Relaxed structures: In0.4375Ga0.5625As/In0.6875Al0.3125P on In0.25Ga0.75As(001)

Each layer is strained to the substrate's lattice, and an alloy is one quasirandom cell.

A superlattice of the two layers (Al6As24Ga14In28P24), relaxed in r2SCAN:
96
Lattice="8.1459 0 0 0 8.1459 0 0 0 34.9667" pbc="T T T"
Ga 4.084 4.08 0.795
In 8.128 4.081 0.772
In 8.13 8.136 0.831
Ga 4.084 8.132 0.859
As 2.132 4.147 2.238
As 6.007 4.066 2.303
As 2.122 8.066 2.302
As 6.02 0.006 2.364
Ga 6.052 2.06 3.733
Ga 2.087 6.082 3.712
Ga 6.062 6.086 3.708
In 2.079 2.057 3.776
As 8.143 6.023 5.035
As 8.024 2.129 5.166
As 4.079 6.103 5.165
As 4.187 2.034 5.296
Ga 4.104 4.109 6.601
Ga 8.1 4.117 6.58
Ga 4.114 8.103 6.61
In 8.107 8.108 6.609
As 2.038 4.077 7.912
As 2.146 0.002 8.02
As 6.092 4.179 8.036
As 6.001 8.041 8.143
In 2.109 2.073 9.578
In 6.055 2.068 9.583
In 2.096 6.078 9.575
Ga 6.053 6.078 9.577
As 8.041 6.086 10.956
As 0.01 2.057 11.081
As 4.183 6.077 11.163
As 4.083 2.061 11.289
Ga 4.117 4.11 12.649
In 8.105 4.116 12.644
Ga 4.118 8.105 12.586
In 8.107 8.103 12.572
As 2.133 8.027 13.994
As 2.142 4.191 14.071
As 6.018 8.14 14.128
As 6.004 4.076 14.203
In 2.09 2.007 15.489
Ga 2.098 6.141 15.53
Ga 6.045 2.006 15.552
Ga 6.056 6.138 15.558
As 0.011 6.132 16.845
As 8.061 2.019 16.91
As 4.068 6.222 17.008
As 4.147 1.924 17.074
In 4.08 4.088 18.5
In 8.137 4.09 18.461
In 8.137 8.132 18.523
Al 4.083 8.134 18.552
P 2.143 0.002 19.925
P 6.003 8.139 19.939
P 2.026 4.069 19.96
P 6.119 4.076 19.97
In 6.077 6.104 21.447
In 2.072 2.04 21.465
In 6.076 2.04 21.462
In 2.074 6.105 21.454
P 8.145 2.029 22.92
P 8.137 6.119 22.887
P 4.075 2.141 23.033
P 4.089 6.004 23.001
Al 4.09 4.091 24.406
In 8.124 4.091 24.402
In 4.094 8.13 24.395
In 8.121 8.13 24.397
P 2.144 4.177 25.771
P 2.034 8.045 25.84
P 6.109 0.002 25.931
P 5.997 4.075 25.861
In 2.068 2.048 27.173
Al 6.079 2.042 27.177
Al 2.066 6.104 27.17
Al 6.082 6.107 27.174
P 0.001 6.082 28.402
P 8.045 2.063 28.49
P 4.074 6.204 28.496
P 4.177 1.943 28.586
In 4.09 4.094 29.938
Al 4.09 8.127 29.925
In 8.13 8.125 29.932
In 8.128 4.095 29.988
P 2.154 8.144 31.303
P 5.992 8.131 31.333
P 2.061 4.073 31.433
P 6.083 4.081 31.466
In 2.101 2 32.881
In 6.046 1.997 32.892
In 2.106 6.144 32.883
In 6.05 6.144 32.895
P 0.003 2.007 34.29
P 0 6.137 34.276
P 4.07 2.013 34.509
P 4.086 6.128 34.495
